Relaxed structures from a DFT study of SiClOH adsorbed on Si-terminated hexagonal MoSi2(10-11)

They can include metastable forms and reference structures, such as a clean host or a free molecule. Learned potentials proposed many of the starting structures, and made any amorphous part.

A slab (ClHMo18OSi43), relaxed in rev-vdW-DF2 with the first 27 atoms held:
64
Lattice="10.3614 0 0 -1.1248 10.3002 0 0 0 22.5" pbc="T T F"
Si 4.466 0.665 6
Si 9.451 2.389 6.018
Si 7.545 4.098 6
Si 2.169 5.822 6.018
Si 0.262 7.532 6
Si 5.248 9.255 6.018
Si 1.502 1.751 6.596
Si 4.58 5.184 6.596
Si 7.659 8.617 6.596
Si 7.383 1.099 7.139
Mo 5.476 2.832 7.148
Si 0.1 4.532 7.139
Mo 8.555 6.265 7.148
Si 3.179 7.965 7.139
Mo 1.273 9.699 7.148
Mo 9.818 0.487 7.717
Mo 2.536 3.92 7.717
Mo 5.614 7.354 7.717
Si 3.408 1.566 8.296
Mo 8.417 3.292 8.287
Si 6.487 4.999 8.296
Mo 1.134 6.726 8.287
Si -0.796 8.433 8.296
Mo 4.213 10.159 8.287
Si 0.491 2.657 8.839
Si 3.57 6.09 8.839
Si 6.649 9.524 8.839
Si 1.39 0.371 9.377
Si 6.361 2.09 9.42
Si 4.471 3.806 9.363
Si 9.441 5.534 9.439
Si 7.541 7.229 9.383
Si 2.167 8.973 9.426
Si 8.795 1.461 10.069
Si 1.49 4.918 10.075
Si 4.58 8.35 10.081
Mo 2.317 2.561 10.498
Mo 5.452 5.987 10.483
Mo 8.5 9.405 10.486
Si 4.269 0.839 10.576
Si 7.328 4.224 10.582
Si 0.078 7.711 10.571
Mo 6.711 0.19 11.192
Mo 9.776 3.641 11.21
Mo 2.535 7.071 11.168
Mo 5.234 3.046 11.583
Mo 1.052 9.918 11.613
Mo 8.384 6.447 11.668
Si 3.364 4.696 11.826
Si 6.51 8.145 11.839
Si 0.294 1.275 11.871
Si 0.503 5.925 12.226
Si 3.447 9.313 12.236
Si 7.609 2.307 12.256
Si 3.221 1.73 12.828
Si 6.083 5.114 12.832
Si 4.602 6.971 12.827
Si 9.384 8.592 12.843
Si 7.674 10.289 12.84
Si 1.489 3.48 12.887
Si 8.782 4.542 13.351
O 7.973 2.964 13.945
H 7.213 3.007 14.567
Cl 9.499 5.048 15.251

A slab (ClHMo18OSi43), relaxed in rev-vdW-DF2 with the first 27 atoms held:
64
Lattice="10.3614 0 0 -1.1248 10.3002 0 0 0 22.5" pbc="T T F"
Si 4.466 0.665 6
Si 9.451 2.389 6.018
Si 7.545 4.098 6
Si 2.169 5.822 6.018
Si 0.262 7.532 6
Si 5.248 9.255 6.018
Si 1.502 1.751 6.596
Si 4.58 5.184 6.596
Si 7.659 8.617 6.596
Si 7.383 1.099 7.139
Mo 5.476 2.832 7.148
Si 0.1 4.532 7.139
Mo 8.555 6.265 7.148
Si 3.179 7.965 7.139
Mo 1.273 9.699 7.148
Mo 9.818 0.487 7.717
Mo 2.536 3.92 7.717
Mo 5.614 7.354 7.717
Si 3.408 1.566 8.296
Mo 8.417 3.292 8.287
Si 6.487 4.999 8.296
Mo 1.134 6.726 8.287
Si -0.796 8.433 8.296
Mo 4.213 10.159 8.287
Si 0.491 2.657 8.839
Si 3.57 6.09 8.839
Si 6.649 9.524 8.839
Si 1.379 0.386 9.357
Si 6.362 2.099 9.429
Si 4.468 3.804 9.374
Si 9.447 5.534 9.418
Si 7.553 7.238 9.373
Si 2.168 8.956 9.422
Si 8.768 1.476 10.084
Si 1.489 4.908 10.083
Si 4.572 8.344 10.062
Mo 2.344 2.552 10.474
Mo 5.42 5.991 10.485
Mo 8.532 9.418 10.501
Si 4.272 0.837 10.601
Si 7.344 4.26 10.574
Si 0.064 7.702 10.606
Mo 6.711 0.183 11.166
Mo 9.777 3.63 11.174
Mo 2.494 7.059 11.156
Mo 5.258 3.054 11.611
Mo 8.325 6.456 11.606
Mo 1.072 9.937 11.652
Si 0.316 1.3 11.843
Si 6.438 8.122 11.843
Si 3.389 4.712 11.855
Si 7.648 2.429 12.242
Si 0.382 5.816 12.219
Si 3.501 9.235 12.203
Si 8.736 0.096 12.802
Si 3.216 1.804 12.836
Si 1.489 3.476 12.832
Si 6.292 5.166 12.824
Si 4.547 6.89 12.86
Si 9.015 8.477 12.923
Si 0.734 9.329 14.026
H 1.849 7.417 14.272
O 1.477 8.109 14.856
Cl 1.317 0.281 15.581

A slab (ClHMo18OSi43), relaxed in rev-vdW-DF2 with the first 27 atoms held:
64
Lattice="10.3614 0 0 -1.1248 10.3002 0 0 0 22.5" pbc="T T F"
Si 4.466 0.665 6
Si 9.451 2.389 6.018
Si 7.545 4.098 6
Si 2.169 5.822 6.018
Si 0.262 7.532 6
Si 5.248 9.255 6.018
Si 1.502 1.751 6.596
Si 4.58 5.184 6.596
Si 7.659 8.617 6.596
Si 7.383 1.099 7.139
Mo 5.476 2.832 7.148
Si 0.1 4.532 7.139
Mo 8.555 6.265 7.148
Si 3.179 7.965 7.139
Mo 1.273 9.699 7.148
Mo 9.818 0.487 7.717
Mo 2.536 3.92 7.717
Mo 5.614 7.354 7.717
Si 3.408 1.566 8.296
Mo 8.417 3.292 8.287
Si 6.487 4.999 8.296
Mo 1.134 6.726 8.287
Si -0.796 8.433 8.296
Mo 4.213 10.159 8.287
Si 0.491 2.657 8.839
Si 3.57 6.09 8.839
Si 6.649 9.524 8.839
Si 1.389 0.37 9.374
Si 6.368 2.101 9.418
Si 4.474 3.803 9.374
Si 9.453 5.522 9.417
Si 7.537 7.252 9.358
Si 2.156 8.966 9.428
Si 8.771 1.473 10.077
Si 1.493 4.91 10.062
Si 4.559 8.342 10.081
Mo 2.344 2.558 10.483
Mo 5.453 5.987 10.505
Mo 8.5 9.417 10.481
Si 4.264 0.828 10.574
Si 7.346 4.269 10.609
Si 0.071 7.697 10.6
Mo 9.777 3.625 11.14
Mo 6.694 0.196 11.169
Mo 2.506 7.048 11.167
Mo 5.247 3.024 11.608
Mo 1.054 9.925 11.612
Mo 8.358 6.5 11.654
Si 3.361 4.689 11.838
Si 6.466 8.161 11.832
Si 0.308 1.285 11.858
Si 7.666 2.378 12.214
Si 0.418 5.784 12.213
Si 3.443 9.296 12.24
Si 8.759 0.041 12.83
Si 3.209 1.74 12.826
Si 4.526 6.96 12.803
Si 9.388 8.676 12.822
Si 1.456 3.458 12.859
Si 5.943 5.042 12.926
Si 7.95 6.029 14.044
H 7.334 7.974 14.97
Cl 8.766 4.467 15.151
O 7.589 7.079 15.265

A slab (ClHMo18OSi43), relaxed in rev-vdW-DF2 with the first 27 atoms held:
64
Lattice="10.3614 0 0 -1.1248 10.3002 0 0 0 22.5" pbc="T T F"
Si 4.466 0.665 6
Si 9.451 2.389 6.018
Si 7.545 4.098 6
Si 2.169 5.822 6.018
Si 0.262 7.532 6
Si 5.248 9.255 6.018
Si 1.502 1.751 6.596
Si 4.58 5.184 6.596
Si 7.659 8.617 6.596
Si 7.383 1.099 7.139
Mo 5.476 2.832 7.148
Si 0.1 4.532 7.139
Mo 8.555 6.265 7.148
Si 3.179 7.965 7.139
Mo 1.273 9.699 7.148
Mo 9.818 0.487 7.717
Mo 2.536 3.92 7.717
Mo 5.614 7.354 7.717
Si 3.408 1.566 8.296
Mo 8.417 3.292 8.287
Si 6.487 4.999 8.296
Mo 1.134 6.726 8.287
Si -0.796 8.433 8.296
Mo 4.213 10.159 8.287
Si 0.491 2.657 8.839
Si 3.57 6.09 8.839
Si 6.649 9.524 8.839
Si 1.371 0.37 9.352
Si 6.357 2.092 9.421
Si 4.475 3.8 9.366
Si 9.442 5.538 9.417
Si 7.551 7.241 9.368
Si 2.167 8.966 9.423
Si 4.582 8.333 10.043
Si 8.769 1.477 10.077
Si 1.482 4.899 10.073
Mo 2.35 2.535 10.537
Mo 5.422 5.991 10.479
Mo 8.505 9.423 10.482
Si 7.357 4.274 10.574
Si 0.08 7.694 10.57
Si 4.257 0.829 10.684
Mo 6.714 0.195 11.153
Mo 9.769 3.64 11.158
Mo 2.508 7.036 11.187
Mo 5.28 3.083 11.609
Mo 8.341 6.487 11.607
Mo 1.008 9.866 11.612
Si 0.292 1.28 11.838
Si 3.41 4.729 11.783
Si 6.454 8.144 11.828
Si 7.664 2.406 12.215
Si 0.38 5.859 12.237
Si 3.464 9.188 12.259
Si 8.794 0.043 12.835
Si 1.341 3.532 12.817
Si 6.35 5.176 12.824
Si 4.6 6.856 12.838
Si 9.316 8.575 12.817
Si 3.323 2.265 13.006
Si 2.774 0.13 13.884
O 3.291 9.673 14.078
H 4.034 10.098 14.556
Cl 2.073 0.084 15.829

A slab (ClHMo18OSi43), relaxed in rev-vdW-DF2 with the first 27 atoms held:
64
Lattice="10.3614 0 0 -1.1248 10.3002 0 0 0 22.5" pbc="T T F"
Si 4.466 0.665 6
Si 9.451 2.389 6.018
Si 7.545 4.098 6
Si 2.169 5.822 6.018
Si 0.262 7.532 6
Si 5.248 9.255 6.018
Si 1.502 1.751 6.596
Si 4.58 5.184 6.596
Si 7.659 8.617 6.596
Si 7.383 1.099 7.139
Mo 5.476 2.832 7.148
Si 0.1 4.532 7.139
Mo 8.555 6.265 7.148
Si 3.179 7.965 7.139
Mo 1.273 9.699 7.148
Mo 9.818 0.487 7.717
Mo 2.536 3.92 7.717
Mo 5.614 7.354 7.717
Si 3.408 1.566 8.296
Mo 8.417 3.292 8.287
Si 6.487 4.999 8.296
Mo 1.134 6.726 8.287
Si -0.796 8.433 8.296
Mo 4.213 10.159 8.287
Si 0.491 2.657 8.839
Si 3.57 6.09 8.839
Si 6.649 9.524 8.839
Si 1.387 0.368 9.37
Si 6.364 2.094 9.417
Si 4.469 3.802 9.353
Si 9.438 5.541 9.409
Si 7.534 7.241 9.379
Si 2.162 8.967 9.421
Si 1.475 4.914 10.03
Si 8.769 1.473 10.081
Si 4.575 8.341 10.092
Mo 2.328 2.561 10.493
Mo 5.435 5.963 10.536
Mo 8.493 9.424 10.482
Si 4.261 0.813 10.56
Si 0.066 7.706 10.591
Si 7.338 4.27 10.653
Mo 9.813 3.638 11.083
Mo 2.494 7.07 11.138
Mo 6.702 0.182 11.214
Mo 5.193 2.999 11.559
Mo 8.421 6.481 11.636
Mo 1.045 9.925 11.609
Si 0.293 1.292 11.837
Si 3.305 4.713 11.815
Si 6.489 8.105 11.869
Si 0.45 5.813 12.203
Si 3.431 9.298 12.248
Si 7.565 2.397 12.265
Si 8.788 0.014 12.829
Si 3.194 1.701 12.82
Si 4.451 6.955 12.807
Si 9.388 8.623 12.844
Si 1.453 3.469 12.852
Si 5.498 4.896 13.103
Si 7.777 5.191 13.69
O 8.065 3.324 13.811
H 8.971 3.089 14.117
Cl 8.314 5.593 15.663
